Relaxed structures from a DFT study of chd adsorbed on Mo(321)

They can include metastable forms and reference structures, such as a clean host or a free molecule. Learned potentials proposed many of the starting structures, and made any amorphous part.

A slab (C6H8Mo66), relaxed in rev-vdW-DF2 with the first 30 atoms held:
80
Lattice="9.9571 0 0 -1.9914 11.1768 0 0 0 25" pbc="T T F"
Mo 0 0 6
Mo 7.966 1.863 6
Mo 5.974 3.726 6
Mo 3.983 5.588 6
Mo 1.991 7.451 6
Mo 0 9.314 6
Mo 2.987 0.532 6.841
Mo 0.996 2.395 6.841
Mo 8.961 4.258 6.841
Mo 6.97 6.121 6.841
Mo 4.978 7.983 6.841
Mo 2.987 9.846 6.841
Mo 5.974 1.065 7.683
Mo 3.983 2.927 7.683
Mo 1.991 4.79 7.683
Mo 0 6.653 7.683
Mo 7.966 8.516 7.683
Mo 5.974 10.379 7.683
Mo 8.961 1.597 8.525
Mo 6.97 3.46 8.525
Mo 4.978 5.322 8.525
Mo 2.987 7.185 8.525
Mo 0.996 9.048 8.525
Mo -0.996 10.911 8.525
Mo 3.983 0.266 9.366
Mo 1.991 2.129 9.366
Mo 0 3.992 9.366
Mo 7.966 5.854 9.366
Mo 5.974 7.717 9.366
Mo 3.983 9.58 9.366
Mo 6.995 0.798 10.219
Mo 5.002 2.66 10.223
Mo 3.005 4.516 10.216
Mo 1.011 6.377 10.218
Mo -0.976 8.254 10.216
Mo 6.993 10.115 10.215
Mo 0.04 1.313 11.073
Mo 8.006 3.161 11.061
Mo 6.006 5.034 11.067
Mo 4.016 6.886 11.076
Mo 2.029 8.76 11.064
Mo 0.037 10.619 11.066
Mo -0.993 5.593 11.849
Mo 3.027 1.846 11.907
Mo 1.016 3.725 11.924
Mo 6.987 7.463 11.879
Mo 5.015 9.299 11.902
Mo 3.025 11.158 11.899
Mo 7.997 0.524 12.776
Mo 6 2.377 12.767
Mo 3.999 4.23 12.791
Mo 2.019 6.111 12.773
Mo 0.019 7.944 12.76
Mo 7.99 9.809 12.78
Mo 6.96 4.844 13.416
Mo 0.989 1.085 13.48
Mo 8.979 2.951 13.523
Mo 4.959 6.694 13.478
Mo 2.954 8.546 13.477
Mo 0.971 10.391 13.481
Mo 3.978 1.545 14.236
Mo 5.956 9.019 14.236
Mo 3.956 10.885 14.219
Mo 2.008 3.404 14.258
Mo -0.017 5.307 14.333
Mo 7.915 7.175 14.303
H 9.076 2.682 15.801
C 9.111 3.797 15.898
H 7.09 6.276 16.131
C 0.486 4.3 16.235
H 6.992 3.983 16.321
C -0.668 6.465 16.269
H -0.54 7.551 16.409
H 1.34 3.624 16.487
C 0.552 5.713 16.472
C 7.951 4.359 16.718
H 1.497 6.211 16.694
C 7.961 5.897 16.753
H 8.033 3.978 17.753
H 7.717 6.286 17.758

A slab (C6H8Mo66), relaxed in rev-vdW-DF2 with the first 30 atoms held:
80
Lattice="9.9571 0 0 -1.9914 11.1768 0 0 0 25" pbc="T T F"
Mo 0 0 6
Mo 7.966 1.863 6
Mo 5.974 3.726 6
Mo 3.983 5.588 6
Mo 1.991 7.451 6
Mo 0 9.314 6
Mo 2.987 0.532 6.841
Mo 0.996 2.395 6.841
Mo 8.961 4.258 6.841
Mo 6.97 6.121 6.841
Mo 4.978 7.983 6.841
Mo 2.987 9.846 6.841
Mo 5.974 1.065 7.683
Mo 3.983 2.927 7.683
Mo 1.991 4.79 7.683
Mo 0 6.653 7.683
Mo 7.966 8.516 7.683
Mo 5.974 10.379 7.683
Mo 8.961 1.597 8.525
Mo 6.97 3.46 8.525
Mo 4.978 5.322 8.525
Mo 2.987 7.185 8.525
Mo 0.996 9.048 8.525
Mo -0.996 10.911 8.525
Mo 3.983 0.266 9.366
Mo 1.991 2.129 9.366
Mo 0 3.992 9.366
Mo 7.966 5.854 9.366
Mo 5.974 7.717 9.366
Mo 3.983 9.58 9.366
Mo 6.988 0.791 10.219
Mo 4.992 2.654 10.224
Mo 3.007 4.522 10.214
Mo 1.018 6.391 10.211
Mo -0.972 8.247 10.218
Mo 6.992 10.112 10.219
Mo 0.035 1.309 11.069
Mo 7.997 3.163 11.067
Mo 6.01 5.031 11.066
Mo 4.021 6.89 11.071
Mo 2.035 8.764 11.07
Mo 0.037 10.617 11.07
Mo 4.994 0.008 11.926
Mo 2.992 1.873 11.892
Mo 1.005 3.731 11.857
Mo -0.958 5.572 11.898
Mo 7.005 7.434 11.903
Mo 5.018 9.297 11.899
Mo 7.971 0.511 12.788
Mo 5.996 2.385 12.767
Mo 4.002 4.201 12.783
Mo 2.013 6.09 12.766
Mo 0.023 7.961 12.767
Mo 7.984 9.836 12.774
Mo 0.99 1.126 13.449
Mo 8.949 2.969 13.474
Mo 6.94 4.815 13.47
Mo 4.953 6.668 13.48
Mo 2.973 8.543 13.477
Mo 0.974 10.379 13.469
Mo -0.009 5.284 14.22
Mo 7.932 7.152 14.218
Mo 5.96 9.009 14.231
Mo 2.031 3.465 14.285
Mo 3.993 10.885 14.261
Mo 3.857 1.532 14.413
C 5.142 0.829 16.207
C 3.221 2.764 16.295
H 4.934 4.073 16.27
C 3.772 0.391 16.447
H 3.891 11.164 16.365
C 2.795 1.398 16.514
H 6.558 2.436 16.488
H 2.401 3.507 16.482
H 1.739 1.146 16.641
H 1.518 10.513 16.56
C 5.609 2.095 16.929
C 4.558 3.232 16.873
H 4.387 3.621 17.894
H 5.814 1.838 17.985

A slab (C6H8Mo66), relaxed in rev-vdW-DF2 with the first 30 atoms held:
80
Lattice="9.9571 0 0 -1.9914 11.1768 0 0 0 25" pbc="T T F"
Mo 0 0 6
Mo 7.966 1.863 6
Mo 5.974 3.726 6
Mo 3.983 5.588 6
Mo 1.991 7.451 6
Mo 0 9.314 6
Mo 2.987 0.532 6.841
Mo 0.996 2.395 6.841
Mo 8.961 4.258 6.841
Mo 6.97 6.121 6.841
Mo 4.978 7.983 6.841
Mo 2.987 9.846 6.841
Mo 5.974 1.065 7.683
Mo 3.983 2.927 7.683
Mo 1.991 4.79 7.683
Mo 0 6.653 7.683
Mo 7.966 8.516 7.683
Mo 5.974 10.379 7.683
Mo 8.961 1.597 8.525
Mo 6.97 3.46 8.525
Mo 4.978 5.322 8.525
Mo 2.987 7.185 8.525
Mo 0.996 9.048 8.525
Mo -0.996 10.911 8.525
Mo 3.983 0.266 9.366
Mo 1.991 2.129 9.366
Mo 0 3.992 9.366
Mo 7.966 5.854 9.366
Mo 5.974 7.717 9.366
Mo 3.983 9.58 9.366
Mo 6.991 0.798 10.221
Mo 5 2.659 10.225
Mo 3.005 4.517 10.214
Mo 1.012 6.383 10.215
Mo -0.975 8.249 10.215
Mo 6.992 10.114 10.212
Mo 0.04 1.313 11.071
Mo 8.006 3.166 11.061
Mo 6.015 5.028 11.072
Mo 4.021 6.892 11.066
Mo 2.024 8.76 11.068
Mo 0.033 10.635 11.075
Mo 3.033 1.85 11.915
Mo 1.007 3.722 11.87
Mo -0.971 5.574 11.894
Mo 7.011 7.443 11.9
Mo 5.013 9.286 11.894
Mo 3.022 11.152 11.898
Mo 7.975 0.504 12.742
Mo 5.994 2.375 12.779
Mo 3.999 4.244 12.793
Mo 2.008 6.104 12.766
Mo 0.018 7.957 12.771
Mo 7.985 9.846 12.775
Mo 8.958 2.924 13.516
Mo 6.956 4.844 13.451
Mo 4.94 6.685 13.484
Mo 2.951 8.521 13.484
Mo 0.972 10.401 13.48
Mo 0.966 1.094 13.558
Mo 4.018 1.55 14.224
Mo 7.949 7.183 14.227
Mo 5.932 9.018 14.219
Mo 3.968 10.863 14.216
Mo 1.997 3.474 14.269
Mo 0.003 5.361 14.287
H 8.067 2.967 15.305
C -0.048 1.67 15.659
H 9.54 0.642 15.773
C 1.325 1.867 16.085
C 8.885 2.716 16.088
C 0.951 4.308 16.24
H 8.767 4.863 16.349
H 1.912 0.985 16.36
C 1.83 3.155 16.441
C -0.509 4.026 16.65
H 1.348 5.23 16.691
H 8.21 2.242 16.825
H 2.772 3.24 16.987
H -0.556 4.025 17.756

A slab (C6H8Mo66), relaxed in rev-vdW-DF2 with the first 30 atoms held:
80
Lattice="9.9571 0 0 -1.9914 11.1768 0 0 0 25" pbc="T T F"
Mo 0 0 6
Mo 7.966 1.863 6
Mo 5.974 3.726 6
Mo 3.983 5.588 6
Mo 1.991 7.451 6
Mo 0 9.314 6
Mo 2.987 0.532 6.841
Mo 0.996 2.395 6.841
Mo 8.961 4.258 6.841
Mo 6.97 6.121 6.841
Mo 4.978 7.983 6.841
Mo 2.987 9.846 6.841
Mo 5.974 1.065 7.683
Mo 3.983 2.927 7.683
Mo 1.991 4.79 7.683
Mo 0 6.653 7.683
Mo 7.966 8.516 7.683
Mo 5.974 10.379 7.683
Mo 8.961 1.597 8.525
Mo 6.97 3.46 8.525
Mo 4.978 5.322 8.525
Mo 2.987 7.185 8.525
Mo 0.996 9.048 8.525
Mo -0.996 10.911 8.525
Mo 3.983 0.266 9.366
Mo 1.991 2.129 9.366
Mo 0 3.992 9.366
Mo 7.966 5.854 9.366
Mo 5.974 7.717 9.366
Mo 3.983 9.58 9.366
Mo 6.997 0.799 10.226
Mo 4.998 2.652 10.22
Mo 3.004 4.514 10.216
Mo 1.017 6.388 10.212
Mo -0.972 8.248 10.213
Mo 6.993 10.11 10.216
Mo 0.045 1.307 11.072
Mo 7.992 3.173 11.053
Mo 6.013 5.024 11.075
Mo 4.023 6.895 11.072
Mo 2.033 8.752 11.063
Mo 0.04 10.636 11.073
Mo 1.011 3.729 11.847
Mo 3.014 1.861 11.925
Mo -0.968 5.587 11.896
Mo 7.011 7.433 11.9
Mo 5.013 9.293 11.901
Mo 3.028 11.159 11.907
Mo 7.984 0.521 12.762
Mo 5.993 2.373 12.792
Mo 4.039 4.246 12.775
Mo 2.017 6.076 12.776
Mo 0.03 7.963 12.768
Mo 7.989 9.838 12.765
Mo 0.988 1.081 13.523
Mo 8.984 2.96 13.456
Mo 6.97 4.831 13.483
Mo 4.951 6.678 13.483
Mo 2.961 8.529 13.488
Mo 0.991 10.397 13.464
Mo -0.005 5.39 14.245
Mo 7.943 7.179 14.235
Mo 5.954 9.015 14.219
Mo 3.971 10.871 14.222
Mo 3.964 1.582 14.275
Mo 1.978 3.423 14.342
H 0.758 0.257 15.546
H 9.08 2.432 15.647
C 0.243 2.415 15.699
C 0.771 3.683 16.215
C 0.77 1.107 16.292
C 2.9 2.502 16.299
C 2.167 3.75 16.516
H 0.07 4.492 16.507
H 3.965 2.585 16.593
H 2.769 0.342 16.659
C 2.188 1.258 16.863
H 2.632 4.662 16.895
H 0.065 0.738 17.059
H 2.137 1.358 17.963

A slab (C6H8Mo66), relaxed in rev-vdW-DF2 with the first 30 atoms held:
80
Lattice="9.9571 0 0 -1.9914 11.1768 0 0 0 25" pbc="T T F"
Mo 0 0 6
Mo 7.966 1.863 6
Mo 5.974 3.726 6
Mo 3.983 5.588 6
Mo 1.991 7.451 6
Mo 0 9.314 6
Mo 2.987 0.532 6.841
Mo 0.996 2.395 6.841
Mo 8.961 4.258 6.841
Mo 6.97 6.121 6.841
Mo 4.978 7.983 6.841
Mo 2.987 9.846 6.841
Mo 5.974 1.065 7.683
Mo 3.983 2.927 7.683
Mo 1.991 4.79 7.683
Mo 0 6.653 7.683
Mo 7.966 8.516 7.683
Mo 5.974 10.379 7.683
Mo 8.961 1.597 8.525
Mo 6.97 3.46 8.525
Mo 4.978 5.322 8.525
Mo 2.987 7.185 8.525
Mo 0.996 9.048 8.525
Mo -0.996 10.911 8.525
Mo 3.983 0.266 9.366
Mo 1.991 2.129 9.366
Mo 0 3.992 9.366
Mo 7.966 5.854 9.366
Mo 5.974 7.717 9.366
Mo 3.983 9.58 9.366
Mo 6.992 0.803 10.211
Mo 5.002 2.659 10.218
Mo 3.009 4.524 10.219
Mo 1.013 6.38 10.218
Mo -0.983 8.242 10.225
Mo 6.989 10.11 10.213
Mo 0.037 1.301 11.071
Mo 8.01 3.176 11.069
Mo 6.012 5.029 11.07
Mo 4.018 6.898 11.069
Mo 2.022 8.752 11.066
Mo 0.035 10.62 11.066
Mo 3.022 1.847 11.903
Mo 1.034 3.708 11.899
Mo -0.98 5.596 11.926
Mo 6.975 7.463 11.892
Mo 4.987 9.32 11.857
Mo 3.025 11.161 11.898
Mo 7.987 0.501 12.766
Mo 5.997 2.373 12.767
Mo 4.001 4.247 12.774
Mo 1.996 6.099 12.789
Mo 0.02 7.975 12.765
Mo 7.985 9.79 12.783
Mo 4.973 6.714 13.45
Mo 0.969 1.08 13.48
Mo 8.947 2.955 13.477
Mo 6.948 4.793 13.468
Mo 2.975 8.558 13.473
Mo 0.966 10.405 13.47
Mo 3.949 1.565 14.218
Mo 1.977 3.421 14.232
Mo 3.973 10.874 14.22
Mo 0.015 5.298 14.261
Mo 6.014 9.054 14.284
Mo 7.842 7.12 14.414
C -0.788 6.481 16.198
H 0.53 8.183 16.334
C 7.171 8.332 16.293
H -0.003 5.679 16.35
H -1.165 9.755 16.356
C 7.827 5.989 16.47
C 6.803 6.949 16.518
H 6.316 9.035 16.485
H 7.613 4.925 16.595
H 5.76 6.651 16.648
C -0.35 7.786 16.865
C -1.479 8.849 16.897
H -0.029 7.563 17.9
H 8.287 9.148 17.944
